Relaxed structures: Pnma CaZrO3(010) on Pnma SrZrO3(010)

1 cell of CaZrO3(010) on 1 of SrZrO3(010), with [001] along [001]; the film is strained by +3.8% and +1.1% in the plane and −1.2% along its normal. The learned potential PET-MAD placed the film on the substrate, for up to three pairs of terminations. DFT then relaxed up to 6 Å on each side of the interface, with the rest of the substrate held and the rest of the film rigid, and the same atoms of each slab alone.

The interface (10 Ca, 60 O, 10 Sr and 20 Zr atoms), relaxed in r2SCAN+rVV10:
100
Lattice="5.782 0 0 0 5.8258 0 0 0 51.84" pbc="T T F"
O 4.189 1.306 6.744
O 4.484 4.22 6.739
Zr 5.714 0.023 7.016
Zr 2.957 2.938 7.016
O 1.35 1.535 7.239
O 1.542 4.449 7.241
Sr 2.829 0.134 8.86
Sr 0.061 3.045 8.858
O 3.302 2.832 8.97
O 5.373 5.742 8.97
O 1.225 1.672 10.696
O 1.665 4.585 10.698
Zr 2.884 2.901 11.028
Zr 0.005 5.813 11.028
O 4.118 1.238 11.327
O 4.555 4.151 11.327
O 0.42 0.107 13.065
Sr 5.746 2.735 13.065
O 2.47 3.02 13.065
Sr 2.927 5.648 13.065
O 4.118 1.238 14.803
O 4.555 4.151 14.803
Zr 0 0 15.116
Zr 2.891 2.913 15.116
O 1.227 1.675 15.428
O 1.664 4.588 15.428
Sr 2.855 0.178 17.166
O 3.312 2.806 17.166
Sr 0.036 3.091 17.166
O 5.361 5.718 17.166
O 1.227 1.675 18.904
O 1.664 4.588 18.904
Zr 0 0 19.217
Zr 2.891 2.913 19.217
O 4.118 1.238 19.53
O 4.555 4.151 19.53
O 0.429 0.109 21.262
Sr 5.749 2.733 21.259
O 2.462 3.022 21.262
Sr 2.925 5.646 21.259
O 4.13 1.25 22.977
O 4.543 4.163 22.977
Zr 5.778 0.003 23.31
Zr 2.895 2.915 23.31
O 1.243 1.66 23.627
O 1.648 4.573 23.627
Sr 2.847 0.189 25.336
Sr 0.045 3.102 25.336
O 3.342 2.797 25.357
O 5.331 5.71 25.357
O 1.212 1.68 27.017
O 1.68 4.594 27.017
Zr 2.876 2.891 27.402
Zr 0.017 5.803 27.402
O 4.093 1.198 27.794
O 4.581 4.111 27.794
O 0.629 0.231 29.372
Ca 5.724 2.638 29.353
O 2.262 3.144 29.372
Ca 2.95 5.551 29.353
O 4.065 1.173 30.888
O 4.608 4.086 30.887
Zr 2.892 2.905 31.338
Zr 0.001 5.818 31.338
O 1.174 1.719 31.776
O 1.717 4.632 31.776
Ca 2.832 0.259 33.309
O 3.512 2.657 33.307
Ca 0.061 3.172 33.308
O 5.16 5.569 33.307
O 1.169 1.726 34.849
O 1.717 4.638 34.847
Zr 2.89 2.911 35.283
Zr -0.001 5.823 35.284
O 4.061 1.181 35.716
O 4.608 4.095 35.718
O 0.62 0.25 37.259
Ca 5.719 2.649 37.26
O 2.27 3.164 37.259
Ca 2.952 5.562 37.26
O 4.066 1.184 38.798
O 4.61 4.096 38.799
Zr 2.891 2.911 39.235
Zr 0 5.823 39.235
O 1.172 1.727 39.67
O 1.721 4.64 39.671
Ca 2.852 0.272 41.177
O 3.519 2.666 41.194
Ca 0.04 3.185 41.176
O 5.153 5.577 41.194
O 1.11 1.831 42.797
O 1.779 4.744 42.795
Zr 2.919 2.889 43.221
Zr 5.756 5.801 43.221
O 4.001 1.141 43.613
O 4.669 4.055 43.614
Ca 0.2 2.581 44.891
Ca 2.692 5.492 44.892
O 0.576 0.33 45.112
O 2.315 3.243 45.113

The strained slab of Pnma CaZrO3(010) alone (10 Ca, 30 O and 10 Zr atoms), relaxed in r2SCAN+rVV10:
50
Lattice="5.782 0 0 0 5.8258 0 0 0 32" pbc="T T F"
O 1.2 1.722 6.981
O 1.694 4.636 6.982
Zr 2.766 2.901 7.378
Zr 0.127 5.814 7.378
O 4.187 1.376 7.705
O 4.488 4.289 7.705
Ca 5.637 2.708 9.108
Ca 3.038 5.622 9.108
O 0.647 0.193 9.264
O 2.246 3.105 9.264
O 4.09 1.19 10.779
O 4.584 4.103 10.778
Zr 5.78 0.009 11.255
Zr 2.894 2.922 11.255
O 1.215 1.666 11.717
O 1.677 4.579 11.716
Ca 2.832 0.255 13.208
O 3.512 2.653 13.207
Ca 0.061 3.168 13.207
O 5.161 5.565 13.206
O 1.169 1.723 14.748
O 1.717 4.635 14.746
Zr 2.89 2.908 15.183
Zr 0 5.82 15.183
O 4.061 1.177 15.616
O 4.608 4.091 15.617
O 0.62 0.246 17.158
Ca 5.719 2.646 17.159
O 2.27 3.161 17.158
Ca 2.952 5.559 17.159
O 4.066 1.181 18.697
O 4.61 4.093 18.698
Zr 2.891 2.908 19.134
Zr 0 5.819 19.134
O 1.172 1.723 19.57
O 1.721 4.637 19.57
Ca 2.852 0.269 21.076
O 3.519 2.662 21.094
Ca 0.04 3.182 21.075
O 5.153 5.574 21.093
O 1.111 1.827 22.696
O 1.779 4.741 22.694
Zr 2.919 2.885 23.12
Zr 5.756 5.798 23.12
O 4.002 1.138 23.512
O 4.669 4.052 23.513
Ca 0.2 2.577 24.79
Ca 2.692 5.489 24.791
O 0.577 0.327 25.012
O 2.315 3.239 25.012

The interface (10 Ca, 60 O, 10 Sr and 20 Zr atoms), relaxed in r2SCAN+rVV10:
100
Lattice="5.782 0 0 0 5.8258 0 0 0 51.84" pbc="T T F"
O 3.272 2.736 6.701
O 5.402 5.648 6.7
Sr 3.007 0.238 6.845
Sr 5.671 3.154 6.849
O 1.163 1.737 8.447
O 1.73 4.651 8.446
Zr 0.014 0.02 8.701
Zr 2.879 2.931 8.701
O 4.058 1.171 9.002
O 4.616 4.085 9.003
O 0.414 0.118 10.797
Sr 5.761 2.729 10.812
O 2.478 3.032 10.798
Sr 2.914 5.641 10.811
O 4.118 1.238 12.523
O 4.555 4.151 12.523
Zr 0 0 12.836
Zr 2.891 2.913 12.836
O 1.227 1.675 13.149
O 1.664 4.588 13.149
Sr 2.855 0.178 14.886
O 3.312 2.806 14.886
Sr 0.036 3.091 14.886
O 5.361 5.718 14.886
O 1.227 1.675 16.624
O 1.664 4.588 16.624
Zr 0 0 16.937
Zr 2.891 2.913 16.937
O 4.118 1.238 17.25
O 4.555 4.151 17.25
O 0.42 0.107 18.988
Sr 5.746 2.735 18.988
O 2.47 3.02 18.988
Sr 2.927 5.648 18.988
O 4.13 1.247 20.706
O 4.544 4.159 20.704
Zr 2.893 2.913 21.033
Zr 5.777 5.824 21.033
O 1.242 1.655 21.35
O 1.648 4.568 21.353
Sr 2.848 0.187 23.059
O 3.345 2.79 23.081
Sr 0.041 3.1 23.059
O 5.328 5.701 23.081
O 1.215 1.678 24.738
O 1.678 4.591 24.738
Zr 2.873 2.891 25.123
Zr 0.017 5.803 25.124
O 4.098 1.208 25.52
O 4.576 4.12 25.519
O 0.632 0.237 27.093
Ca 5.717 2.64 27.074
O 2.256 3.149 27.093
Ca 2.949 5.557 27.073
O 4.072 1.18 28.605
O 4.603 4.092 28.608
Zr 2.887 2.905 29.058
Zr 5.78 5.814 29.058
O 1.181 1.709 29.499
O 1.71 4.623 29.502
Ca 2.831 0.253 31.029
O 3.525 2.652 31.025
Ca 0.056 3.165 31.029
O 5.145 5.565 31.025
O 1.169 1.716 32.561
O 1.717 4.627 32.558
Zr 2.889 2.901 32.995
Zr 5.781 5.812 32.995
O 4.06 1.17 33.428
O 4.608 4.084 33.43
O 0.619 0.239 34.97
Ca 5.718 2.638 34.971
O 2.269 3.154 34.97
Ca 2.951 5.552 34.971
O 4.065 1.174 36.509
O 4.609 4.085 36.51
Zr 2.89 2.901 36.947
Zr 5.781 5.812 36.947
O 1.171 1.716 37.382
O 1.72 4.63 37.382
Ca 2.831 0.248 38.923
O 3.511 2.646 38.922
Ca 0.06 3.161 38.923
O 5.16 5.558 38.922
O 1.169 1.716 40.464
O 1.717 4.627 40.462
Zr 5.774 0.013 40.882
Zr 2.896 2.927 40.881
O 4.067 1.18 41.346
O 4.602 4.093 41.347
O 0.636 0.21 42.868
O 2.254 3.125 42.868
Ca 5.65 2.708 43.015
Ca 3.021 5.621 43.016
O 4.171 1.371 44.431
O 4.502 4.283 44.432
Zr 2.763 2.901 44.758
Zr 0.127 5.814 44.758
O 1.18 1.744 45.139
O 1.712 4.658 45.14

The strained slab of Pnma CaZrO3(010) alone (10 Ca, 30 O and 10 Zr atoms), relaxed in r2SCAN+rVV10:
50
Lattice="5.782 0 0 0 5.8258 0 0 0 32" pbc="T T F"
O 0.587 0.319 6.996
O 2.302 3.232 6.996
Ca 0.191 2.56 7.214
Ca 2.697 5.473 7.214
O 4.005 1.132 8.477
O 4.666 4.045 8.476
Zr 2.914 2.872 8.882
Zr 5.756 5.785 8.882
O 1.115 1.813 9.311
O 1.774 4.727 9.311
Ca 2.845 0.26 10.93
O 3.516 2.662 10.901
Ca 0.044 3.173 10.929
O 5.153 5.574 10.901
O 1.169 1.716 12.431
O 1.717 4.627 12.428
Zr 2.889 2.901 12.865
Zr 5.781 5.812 12.865
O 4.06 1.17 13.298
O 4.608 4.084 13.3
O 0.619 0.239 14.841
Ca 5.718 2.638 14.842
O 2.269 3.154 14.841
Ca 2.951 5.552 14.841
O 4.065 1.174 16.38
O 4.609 4.085 16.381
Zr 2.89 2.901 16.817
Zr 5.781 5.812 16.817
O 1.171 1.716 17.252
O 1.72 4.63 17.253
Ca 2.831 0.248 18.794
O 3.511 2.646 18.793
Ca 0.06 3.161 18.793
O 5.16 5.558 18.792
O 1.169 1.716 20.335
O 1.717 4.627 20.332
Zr 5.774 0.013 20.753
Zr 2.896 2.927 20.752
O 4.067 1.18 21.217
O 4.602 4.093 21.217
O 0.636 0.21 22.738
O 2.254 3.125 22.739
Ca 5.65 2.708 22.885
Ca 3.021 5.621 22.887
O 4.171 1.371 24.302
O 4.502 4.283 24.302
Zr 2.763 2.901 24.628
Zr 0.127 5.814 24.628
O 1.18 1.744 25.009
O 1.712 4.658 25.011

The interface (10 Ca, 60 O, 10 Sr and 20 Zr atoms), relaxed in r2SCAN+rVV10:
100
Lattice="5.782 0 0 0 5.8258 0 0 0 51.84" pbc="T T F"
O 3.272 2.736 6.757
O 5.402 5.648 6.756
Sr 3.007 0.238 6.901
Sr 5.671 3.154 6.906
O 1.163 1.737 8.504
O 1.73 4.651 8.502
Zr 0.014 0.02 8.757
Zr 2.879 2.931 8.758
O 4.058 1.171 9.058
O 4.616 4.085 9.059
O 0.414 0.118 10.854
Sr 5.761 2.729 10.868
O 2.478 3.032 10.854
Sr 2.914 5.641 10.867
O 4.118 1.238 12.579
O 4.555 4.151 12.579
Zr 0 0 12.892
Zr 2.891 2.913 12.892
O 1.227 1.675 13.205
O 1.664 4.588 13.205
Sr 2.855 0.178 14.943
O 3.312 2.806 14.943
Sr 0.036 3.091 14.943
O 5.361 5.718 14.943
O 1.227 1.675 16.681
O 1.664 4.588 16.681
Zr 0 0 16.994
Zr 2.891 2.913 16.994
O 4.118 1.238 17.306
O 4.555 4.151 17.306
O 0.42 0.107 19.044
Sr 5.746 2.735 19.044
O 2.47 3.02 19.044
Sr 2.927 5.648 19.044
O 4.133 1.253 20.762
O 4.539 4.165 20.761
Zr 5.777 0.006 21.088
Zr 2.894 2.919 21.088
O 1.245 1.657 21.394
O 1.644 4.569 21.394
Sr 2.837 0.216 23.11
Sr 0.05 3.129 23.11
O 3.354 2.775 23.151
O 5.315 5.688 23.151
O 1.242 1.584 24.655
O 1.644 4.497 24.655
Zr 0.023 0.087 25.149
Zr 2.863 3 25.149
O 3.892 0.984 25.515
O 4.776 3.897 25.515
O 1.919 2.697 27.045
O 0.964 5.608 27.045
Zr 2.897 0.632 27.407
Zr 5.769 3.545 27.407
O 4.572 2.046 27.957
O 4.091 4.959 27.958
Ca 5.717 0.441 29.325
O 2.27 0.993 29.32
Ca 2.948 3.354 29.326
O 0.611 3.906 29.321
O 4.616 1.892 30.906
O 4.045 4.805 30.907
Zr 2.893 0.724 31.314
Zr 5.77 3.636 31.314
O 1.711 2.453 31.74
O 1.168 5.366 31.739
O 3.506 0.485 33.278
Ca 0.055 1 33.279
O 5.155 3.397 33.278
Ca 2.826 3.913 33.279
O 1.712 2.466 34.818
O 1.164 5.38 34.82
Zr 2.884 0.739 35.254
Zr 5.776 3.651 35.254
O 4.603 1.923 35.689
O 4.055 4.834 35.687
Ca 5.713 0.477 37.23
O 2.264 0.992 37.23
Ca 2.946 3.39 37.23
O 0.614 3.904 37.23
O 4.604 1.924 38.77
O 4.06 4.838 38.769
Zr 2.885 0.739 39.206
Zr 5.776 3.651 39.206
O 1.715 2.468 39.642
O 1.166 5.381 39.641
Ca 0.035 1.013 41.147
Ca 2.846 3.926 41.147
O 3.513 0.494 41.165
O 5.148 3.405 41.165
O 1.774 2.572 42.766
O 1.105 5.484 42.768
Zr 2.913 0.717 43.191
Zr 5.75 3.629 43.191
O 4.664 1.883 43.585
O 3.996 4.795 43.584
Ca 0.195 0.409 44.862
Ca 2.686 3.32 44.862
O 2.309 1.071 45.084
O 0.571 3.984 45.083
